Relaxed structures from a DFT study of gaseous InMe3(SMe2); name: (dimethyl sulfide)trimethylindium

They can include metastable forms and fragments. An ion may have rearranged or come apart. Learned potentials proposed many of the starting structures.

The neutral form of InMe3(SMe2) (5 C, 15 H, 1 In and 1 S atoms, singlet), relaxed in ωB97X-D3(BJ):
22
pbc="F F F"
In -0.609 0.105 -1.004
C -1.963 -1.579 -0.837
H -2.509 -1.734 -1.782
H -2.716 -1.408 -0.05
H -1.428 -2.515 -0.608
C -1.374 2.106 -1.3
H -2.302 2.27 -0.731
H -0.639 2.866 -0.989
H -1.598 2.284 -2.365
C 1.442 -0.302 -1.595
H 2.073 0.6 -1.562
H 1.455 -0.672 -2.633
H 1.919 -1.08 -0.976
C 1.401 1.182 1.683
S -0.161 0.299 1.67
C 0.401 -1.379 1.967
H 1.182 2.224 1.412
H 2.089 0.756 0.94
H 1.85 1.154 2.686
H 1.12 -1.687 1.195
H 0.852 -1.462 2.966
H -0.484 -2.027 1.911

The cation of InMe3(SMe2) (5 C, 15 H, 1 In and 1 S atoms, charge +1, doublet), relaxed in ωB97X-D3(BJ):
22
pbc="F F F"
In -0.235 -0.255 -0.992
C -1.807 -1.641 -0.736
H -2.289 -1.851 -1.702
H -2.56 -1.241 -0.042
H -1.413 -2.584 -0.331
C -1.748 1.83 -1.355
H -2.498 1.6 -0.591
H -0.994 2.592 -1.138
H -1.995 1.627 -2.403
C 1.437 0.489 -2.046
H 1.645 1.527 -1.75
H 1.249 0.458 -3.129
H 2.322 -0.128 -1.829
C 2.083 0.467 1.544
S 0.286 0.47 1.474
C -0.129 -0.99 2.438
H 2.437 1.298 0.919
H 2.496 -0.48 1.172
H 2.399 0.638 2.581
H 0.36 -1.887 2.036
H 0.176 -0.827 3.481
H -1.22 -1.111 2.398

The anion of InMe3(SMe2) (5 C, 15 H, 1 In and 1 S atoms, charge -1, doublet), relaxed in ωB97X-D3(BJ):
22
pbc="F F F"
In -0.635 -0.025 -1.968
C -1.716 -1.836 -1.23
H -2.174 -2.41 -2.053
H -2.524 -1.553 -0.529
H -1.019 -2.509 -0.698
C -1.346 1.755 -0.823
H -1.462 1.55 0.259
H -0.652 2.608 -0.934
H -2.331 2.078 -1.202
C 1.551 -0.34 -1.655
H 2.1 0.617 -1.604
H 1.982 -0.932 -2.481
H 1.737 -0.895 -0.716
C 1.538 1.307 1.613
S 0.594 0.461 2.89
C -0.098 -0.877 1.907
H 1.972 2.208 2.071
H 0.885 1.6 0.779
H 2.347 0.67 1.228
H -0.697 -0.485 1.075
H 0.693 -1.525 1.504
H -0.747 -1.469 2.568

The neutral form of InMe2(SMe2) (4 C, 12 H, 1 In and 1 S atoms, doublet), relaxed in ωB97X-D3(BJ):
18
pbc="F F F"
In -0.244 0.568 1.687
C 1.285 1.717 0.616
H 1.223 2.768 0.941
H 2.305 1.362 0.829
H 1.124 1.699 -0.476
C -2.33 0.914 1.13
H -2.8 1.63 1.822
H -2.402 1.33 0.111
H -2.91 -0.022 1.172
C -0.653 -0.929 -1.463
S -0.074 -1.658 0.072
C 1.69 -1.741 -0.25
H -0.172 0.044 -1.634
H -0.455 -1.605 -2.307
H -1.736 -0.781 -1.361
H 1.896 -2.443 -1.07
H 2.085 -0.745 -0.488
H 2.169 -2.107 0.668

The cation of InMe2(SMe2) (4 C, 12 H, 1 In and 1 S atoms, charge +1, singlet), relaxed in ωB97X-D3(BJ):
18
pbc="F F F"
In -0.464 -0.191 1.336
C -2.394 0.626 1.214
H -2.36 1.576 0.661
H -3.056 -0.072 0.679
H -2.804 0.812 2.216
C 1.297 -0.823 2.288
H 1.51 -1.867 2.013
H 2.14 -0.193 1.966
H 1.198 -0.753 3.38
C -0.718 0.591 -2.099
S 0.044 -0.747 -1.17
C 1.799 -0.41 -1.371
H -0.466 0.47 -3.161
H -0.383 1.573 -1.739
H -1.805 0.495 -1.977
H 2.345 -1.155 -0.777
H 2.062 -0.534 -2.43
H 2.055 0.603 -1.032

The anion of InMe2(SMe2) (4 C, 12 H, 1 In and 1 S atoms, charge -1, singlet), relaxed in ωB97X-D3(BJ):
18
pbc="F F F"
In -1.592 -1.265 0.064
C -1.801 0.965 0.547
H -0.853 1.416 0.9
H -2.197 1.581 -0.281
H -2.519 1.037 1.389
C -0.502 -1.711 2.026
H 0.174 -2.585 1.97
H 0.071 -0.845 2.411
H -1.278 -1.95 2.782
C 1.826 -0.316 -0.332
S 2.221 0.69 -1.77
C 0.55 1.08 -2.312
H 1.281 -1.226 -0.627
H 1.219 0.244 0.391
H 2.773 -0.609 0.143
H 0.633 1.663 -3.241
H -0.022 0.161 -2.507
H 0.017 1.67 -1.554
